Relaxed point defects in Fe14CoGa (Cmmm)

Each is one defect in a periodic cell, named by the atoms that it adds and removes. Nearby atoms may have rearranged, and its site needn't be the most stable one. Unless it was free, the lattice is the bulk crystal's, which may come from another functional.

One interstitial H atom (Co3Fe42Ga3H, net moment 115.8 μB), relaxed in r2SCAN with the lattice free:
49
Lattice="0 8.0768 -0.0014 0 -8.0754 -8.0897 -8.6996 12.1152 -0.0021" pbc="T T T"
H -2.895 1.552 -7.627
Fe -1.401 -4.039 -6.079
Fe -4.309 -0.013 -6.077
Fe -1.482 -0.013 -6.077
Fe -7.204 4.036 -6.082
Fe -4.39 4.037 -6.08
Fe -2.895 6.023 -6.07
Fe -5.794 6.081 -6.073
Fe -7.286 8.074 -6.083
Fe -8.697 10.119 -6.074
Fe -5.802 10.067 -6.071
Fe -8.689 14.106 -6.072
Fe -2.895 2.058 -6.018
Fe -1.446 -2.023 -4.052
Co -5.797 4.035 -4.052
Ga -2.895 4.033 -4.05
Fe -7.242 6.054 -4.054
Fe -4.345 6.054 -4.054
Co -8.694 8.073 -4.053
Ga -5.798 8.074 -4.051
Fe -7.249 10.092 -4.055
Ga -8.692 12.113 -4.052
Co -2.895 -0.006 -4.048
Fe -1.442 2.015 -4.045
Fe -4.349 10.092 -4.046
Fe -2.895 2.046 -2.039
Fe -1.401 4.037 -2.024
Fe -2.895 6.023 -2.037
Fe -5.794 6.081 -2.033
Fe -4.306 8.07 -2.023
Fe -1.485 8.07 -2.023
Fe -8.696 10.119 -2.034
Fe -5.805 10.068 -2.036
Fe -7.205 12.112 -2.024
Fe -4.39 12.114 -2.025
Fe -8.685 14.107 -2.037
Fe -7.286 16.151 -2.024
Fe -1.38 2.038 -0.026
Fe -2.895 4.043 -0.011
Fe -4.346 6.046 -0.009
Fe -1.445 6.046 -0.009
Fe -2.895 8.023 -0.022
Fe -7.252 10.094 -0.008
Fe -4.411 10.115 -0.027
Fe -8.689 12.109 -0.009
Fe -5.804 12.117 -0.01
Fe -7.239 14.133 -0.009
Fe -5.802 16.147 -0.01
Fe -8.687 16.155 -0.011
